Relaxed surfaces of BiK3Te3 (P213)

Miller indices refer to the conventional cell with roughly a = 10.2 Å. A slab's termination, or an adsorbate's site, needn't be the most stable one. Unless it was free, the lattice is the bulk crystal's, which may come from another functional.

A (100) slab (4 Bi, 12 K and 12 Te atoms), relaxed in r2SCAN+rVV10:
28
Lattice="10.2737 0 0 0 10.2737 0 0 0 25.4018" pbc="T T F"
Te 2.514 3.858 7.638
K 1.139 0.673 7.99
K 9.434 4.644 8.229
Te 10.042 7.908 8.954
K 3.275 6.928 9.326
Bi 7.314 8.19 9.866
Te 6.473 5.43 10.015
Te 3.888 0.279 10.072
Bi 2.882 3.025 10.325
Te 0.077 2.531 10.996
K 6.817 1.944 11.26
K 0.81 9.546 11.917
K 9.539 5.842 11.982
Te 7.72 8.942 12.621
Te 2.583 6.468 12.78
K 4.402 9.569 13.42
K 5.947 5.865 13.485
K 1.68 3.193 14.142
Te 5.214 2.606 14.406
Bi 8.019 2.112 15.077
Te 9.025 4.858 15.33
Te 1.336 9.981 15.387
Bi 2.177 7.221 15.536
K 8.412 8.482 16.076
Te 4.906 7.502 16.448
K 4.297 0.493 17.173
K 6.276 4.464 17.412
Te 7.651 1.279 17.764

A (110) slab (8 Bi, 24 K and 24 Te atoms), relaxed in r2SCAN+rVV10:
56
Lattice="10.2737 0 0 0 14.5292 0 0 0 29.7641" pbc="T T F"
Te 6.405 2.39 7.85
K 3.233 3.412 8.579
Te 10.227 4.406 8.624
Te 5.167 11.603 8.587
Bi 7.895 10.847 8.842
K 9.429 1.107 9.156
K 4.56 8.289 9.394
Bi 7.506 4.354 9.574
K 1.906 12.02 9.72
Te 7.776 8.368 10.295
K 5.871 0.055 10.398
K 0.69 7.152 10.462
Te 2.432 0.735 10.651
Te 8.895 12.63 10.906
Te 3.809 5.567 11.374
K 0.773 3.565 11.997
K 5.854 10.929 12.035
Te 7.733 2.772 12.052
Te 2.604 9.698 12.173
K 6.967 6.144 13.039
K 9.509 9.838 13.011
K 4.448 2.591 13.073
Bi 2.144 13.95 13.215
Bi 2.97 7.215 13.628
Te 0.215 6.387 13.926
Te 4.933 13.647 13.954
K 8.48 0.035 14.104
Te 1.388 1.684 14.828
Te 6.525 9.213 14.936
K 3.343 10.862 15.66
Te 5.352 4.51 15.838
Te 10.07 11.779 15.81
Bi 8.107 3.682 16.137
Bi 7.281 11.476 16.549
K 1.831 4.753 16.726
K 9.585 8.306 16.691
K 4.372 1.059 16.753
Te 7.74 1.199 17.592
Te 2.596 8.125 17.712
K 0.717 14.497 17.729
K 5.909 7.332 17.768
Te 8.946 5.33 18.39
Te 3.758 12.796 18.859
Te 7.569 10.162 19.113
K 5.827 3.745 19.302
K 0.734 10.842 19.366
Te 2.64 2.529 19.469
K 7.043 13.406 20.044
Bi 2.37 6.543 20.19
K 9.697 2.608 20.37
K 4.292 9.79 20.609
Bi 2.759 0.05 20.922
Te 5.09 6.491 21.14
K 8.369 7.485 21.185
Te 0.03 13.823 21.177
Te 1.268 8.507 21.914

A (201) slab (12 Bi, 36 K and 36 Te atoms), relaxed in r2SCAN+rVV10 with the first 46 atoms held:
84
Lattice="10.2737 0 0 0 22.9727 0 0 0 31.5533" pbc="T T F"
Te 8.934 0.949 12.247
Te 0.216 9.776 12.274
Te 6.477 12.822 12.44
Te 10.058 15.469 12.375
K 3.325 14.594 12.464
K 4.428 5.941 12.648
Te 7.691 19.673 12.737
Bi 7.31 15.463 13.303
K 0.709 18.695 13.282
Bi 2.173 2.915 13.656
K 5.846 22.656 13.677
Te 2.555 21.677 14.222
K 9.565 12.438 14.311
K 8.462 3.784 14.495
Te 1.34 5.556 14.519
Te 4.921 2.909 14.584
Te 5.353 8.602 14.684
Te 3.797 17.429 14.712
K 9.465 21.888 14.99
Bi 8.101 7.864 15.246
K 1.812 9.056 15.438
Te 2.582 12.588 15.42
K 5.945 11.848 15.713
K 0.808 15.719 15.841
Te 7.719 14.979 16.133
K 6.949 18.512 16.115
Bi 2.964 19.704 16.307
K 4.328 5.679 16.564
Te 8.934 10.138 16.841
Te 0.216 18.965 16.869
Te 10.058 1.685 16.969
Te 6.477 22.011 17.034
K 3.325 0.81 17.059
K 4.428 15.13 17.242
Te 7.691 5.89 17.331
Bi 7.31 1.679 17.897
K 0.709 4.912 17.877
K 5.846 8.872 18.271
Bi 2.173 12.105 18.251
Te 2.555 7.894 18.816
K 9.565 21.627 18.905
K 8.462 12.973 19.089
Te 1.34 14.745 19.114
Te 4.921 12.098 19.179
Te 3.797 3.645 19.307
Te 5.353 17.791 19.279
Te 6.438 4.144 7.862
Te 10.185 6.462 7.913
K 3.291 5.524 8.107
K 1.265 9.586 8.443
Bi 7.472 6.556 8.907
K 9.465 3.394 9.524
Te 2.499 12.552 9.704
Te 3.955 8.343 10.15
Te 5.202 22.323 10.164
K 9.419 12.791 10.463
Bi 7.921 21.675 10.688
Te 2.505 3.433 10.832
K 5.924 2.707 11
K 1.911 0.076 11.085
K 0.842 6.602 11.279
Te 7.787 5.791 11.724
K 6.974 9.287 11.663
Bi 2.971 10.603 11.725
K 4.476 19.469 11.984
K 9.613 8.099 19.569
Bi 8.108 16.964 19.828
Te 2.65 21.777 19.829
K 1.838 18.281 19.89
K 5.979 20.965 20.274
K 7.048 4.519 20.468
K 0.787 1.888 20.553
Te 7.642 1.161 20.722
Bi 2.784 5.892 20.865
K 4.283 14.776 21.09
Te 0.065 5.244 21.389
Te 9.092 19.225 21.403
Te 7.636 15.015 21.85
K 4.328 1.201 22.029
Bi 2.335 21.011 22.646
K 6.402 17.982 23.11
K 8.428 22.043 23.446
Te 5.048 21.105 23.64
Te 1.301 0.451 23.691

A (301) slab (16 Bi, 48 K and 48 Te atoms), relaxed in r2SCAN+rVV10 with the first 62 atoms held:
112
Lattice="10.2737 0 0 0 32.4884 0 0 0 32.519" pbc="T T F"
K 4.428 7.225 12.647
K 9.465 23.344 12.71
Te 8.934 2.227 12.956
Te 3.797 18.89 13.066
K 4.328 30.262 13.312
K 9.565 13.892 13.374
Te 7.691 30.579 14.042
Bi 2.173 4.373 14.073
Te 5.353 10.148 14.286
K 6.949 20.16 14.301
Bi 2.964 21.367 14.323
Te 10.058 26.366 14.278
K 0.808 17.357 14.425
Te 2.582 14.198 14.452
K 3.325 25.512 14.49
K 5.846 1.176 14.55
Te 1.34 7.109 14.554
Te 6.477 23.755 14.717
K 0.709 29.688 14.72
K 8.462 5.352 14.78
K 5.945 13.507 14.845
Te 7.719 16.665 14.819
Bi 8.101 9.496 14.947
Te 4.921 4.498 14.993
K 1.812 10.704 14.969
Te 0.216 20.716 14.984
Te 2.555 0.285 15.228
Bi 7.31 26.491 15.197
K 4.428 16.972 15.896
K 9.465 0.602 15.959
Te 8.934 11.974 16.204
Te 3.797 28.637 16.315
K 4.328 7.52 16.56
K 9.565 23.639 16.623
Te 7.691 7.837 17.291
Bi 2.173 14.12 17.322
Te 10.058 3.624 17.527
Te 5.353 19.895 17.535
K 6.949 29.907 17.55
Bi 2.964 31.114 17.572
K 3.325 2.77 17.739
Te 2.582 23.945 17.7
K 0.808 27.104 17.674
K 5.846 10.923 17.799
Te 1.34 16.856 17.802
Te 6.477 1.013 17.965
K 0.709 6.946 17.969
K 8.462 15.098 18.029
K 5.945 23.253 18.094
Te 7.719 26.412 18.067
Te 4.921 14.245 18.241
Bi 8.101 19.243 18.196
K 1.812 20.45 18.218
Te 0.216 30.462 18.233
Bi 7.31 3.749 18.446
Te 2.555 10.031 18.477
K 4.428 26.718 19.145
K 9.465 10.348 19.207
Te 8.934 21.72 19.453
Te 3.797 5.895 19.563
K 4.328 17.267 19.809
K 9.565 0.897 19.872
Te 10.164 7.07 7.897
K 1.169 10.268 7.977
Te 6.417 4.781 8.182
K 3.269 6.19 8.211
Te 2.512 13.368 8.747
Bi 7.455 7.318 8.864
K 9.451 13.897 9.47
Te 3.889 9.26 9.841
K 9.448 4.279 9.93
Bi 2.892 11.73 11.039
Te 5.183 0.349 11.14
Te 10.06 16.821 11.073
Te 2.493 4.508 11.206
K 0.81 7.735 11.208
K 6.905 10.445 11.16
K 1.231 19.979 11.181
K 3.281 15.72 11.273
Te 6.483 14.074 11.371
K 5.913 3.792 11.481
Te 0.095 11.055 11.57
Bi 7.908 32.27 11.735
Te 7.769 6.97 11.763
K 1.902 1.22 11.925
Bi 7.318 16.76 11.977
Te 2.545 23.047 12.046
Te 7.681 17.564 20.473
Bi 2.181 23.85 20.542
K 7.039 6.902 20.594
Te 2.632 1.152 20.756
Bi 2.771 8.341 20.784
Te 5.232 29.555 20.949
K 0.776 4.33 21.038
Te 1.346 26.537 21.148
K 8.418 24.891 21.246
K 5.947 0.387 21.311
Te 7.63 3.615 21.313
K 6.368 20.631 21.338
Te 0.046 7.773 21.379
Te 4.923 23.789 21.446
K 1.768 30.165 21.359
Bi 8.029 28.88 21.48
K 4.312 3.843 22.59
Te 9.025 31.351 22.678
K 4.314 26.713 23.049
Bi 2.318 0.804 23.655
Te 7.649 27.242 23.772
K 8.406 1.933 24.309
Te 1.28 3.342 24.337
K 6.306 30.342 24.542
Te 5.027 1.053 24.622

A (111) slab (8 Bi, 24 K and 24 Te atoms), relaxed in r2SCAN+rVV10 with the first 20 atoms held:
56
Lattice="14.5292 0 0 7.2646 12.5827 0 0 0 26.2618" pbc="T T F"
K 13.527 3.615 10.913
K 19.164 9.907 10.913
K 10.897 11.643 10.913
Te 11.692 0.647 11.915
Te 1.979 2.134 11.915
Te 8.123 9.802 11.915
K 17.091 5.674 12.368
K 10.897 7.527 12.368
K 15.599 11.965 12.368
K 7.265 4.194 12.55
Te 13.734 5.667 13.712
Te 17.283 9.061 13.712
Te 12.57 10.437 13.712
K 4.776 1.437 13.821
K 10.897 3.417 13.821
K 6.121 7.728 13.821
K 0 0 14.116
Te 8.143 1.778 15.114
Te 4.733 4.642 15.114
Te 8.918 6.163 15.114
Te 2.988 0.846 7.768
Te 12.302 2.164 7.768
Te 6.504 9.572 7.768
K 12.267 5.658 7.88
K 18.025 7.794 7.88
K 13.296 11.713 7.88
K 7.265 4.194 8.542
Te 15.467 5.961 9.232
Te 11.958 8.79 9.232
Te 16.163 10.414 9.232
K 0 0 9.355
Bi 10.269 1.806 9.659
Bi 3.694 2.787 9.659
Bi 7.831 7.99 9.659
Te 6.236 1.564 10.546
Te 10.057 4.619 10.546
Te 5.501 6.4 10.546
Bi 14.529 8.388 10.486
Bi 15.072 3.826 15.458
Bi 10.306 10.199 15.458
Bi 18.209 11.14 15.458
K 14.529 8.388 15.745
Bi 7.265 4.194 16.376
Te 2.803 0.357 16.476
Te 12.819 2.249 16.476
Te 6.173 9.977 16.476
K 12.065 5.718 16.878
K 18.074 7.59 16.878
K 13.448 11.858 16.878
Te 15.433 5.495 17.814
Te 11.572 9.053 17.814
Te 16.583 10.618 17.814
K 9.983 1.327 17.938
K 3.422 3.274 17.938
K 8.388 7.982 17.938
K 0 0 18.315

A (210) slab (12 Bi, 36 K and 36 Te atoms), relaxed in r2SCAN+rVV10 with the first 44 atoms held:
84
Lattice="10.2737 0 0 0 22.9727 0 0 0 31.3477" pbc="T T F"
K 5.945 11.125 12.164
Te 2.555 6.099 12.274
K 5.846 7.209 12.425
Te 2.582 11.893 12.375
Bi 7.31 15.463 12.405
Te 0.216 2.341 12.765
Bi 2.964 3.269 12.758
K 9.465 5.807 13.015
K 4.328 19.463 13.738
Bi 8.101 22.001 13.995
Te 5.353 22.929 13.988
Bi 2.173 9.807 14.348
K 0.709 18.061 14.328
Te 7.719 13.377 14.379
Te 7.691 19.171 14.479
K 0.808 14.145 14.589
Te 6.477 4.679 14.725
Te 3.797 16.19 14.712
K 1.812 22.839 14.864
Te 4.921 9.245 15.087
K 4.428 12.832 15.357
K 8.462 9.999 15.54
K 3.325 6.082 15.807
K 9.565 3.249 15.991
Te 10.058 6.836 16.261
K 6.949 16.214 16.484
Te 1.34 11.402 16.623
Te 8.934 22.864 16.636
K 5.945 1.936 16.758
Te 2.555 19.883 16.869
Te 2.582 2.703 16.969
Bi 7.31 6.274 16.999
K 5.846 20.993 17.02
Te 0.216 16.125 17.359
Bi 2.964 17.053 17.353
K 9.465 19.591 17.61
K 4.328 10.274 18.333
Bi 8.101 12.812 18.589
Te 5.353 13.74 18.583
Bi 2.173 0.618 18.943
K 0.709 8.872 18.922
Te 7.719 4.188 18.973
Te 7.691 9.982 19.073
K 0.808 4.956 19.184
Te 2.53 21.147 7.878
K 4.627 5.554 9.075
Bi 7.97 8.151 9.379
Te 5.245 8.925 9.382
K 0.771 4.238 9.828
Bi 2.267 19.096 9.77
Te 7.847 5.306 9.928
K 0.899 0.202 9.999
Te 3.736 2.405 10.109
Te 6.419 13.914 10.218
K 1.978 9.076 10.536
Te 4.992 18.494 10.539
K 4.511 21.942 10.618
K 8.497 18.912 10.989
K 9.507 12.617 11.163
K 3.397 15.408 11.165
Te 10.112 15.963 11.671
Te 8.969 9.148 11.905
K 6.862 2.559 12.038
Te 1.252 20.628 12.11
Te 6.389 18.425 19.238
K 1.725 13.522 19.31
Te 3.832 6.933 19.442
Te 4.975 0.118 19.677
K 8.534 0.673 20.183
K 4.37 3.464 20.185
K 3.36 20.142 20.359
K 9.648 17.112 20.73
K 7.115 7.005 20.811
Te 10.129 20.559 20.809
Te 1.282 2.167 21.13
Te 8.873 13.676 21.239
K 6.036 15.878 21.349
Te 2.71 10.775 21.42
K 5.908 11.843 21.52
Bi 7.404 19.958 21.578
Te 0.109 7.156 21.966
Bi 2.833 7.93 21.969
K 9.764 10.527 22.272
Te 7.667 17.907 23.469
